Relaxed crystal structures

ZrVSi (Pnma), relaxed in PBE:
{"group": "Pnma", "cell": {"a": 6.812, "b": 3.556, "c": 8.127}, "sites": [["Zr", "4c", 0.0469, 0.25, 0.1676], ["V", "4c", 0.1227, 0.25, 0.5568], ["Si", "4c", 0.2567, 0.25, 0.8634]]}
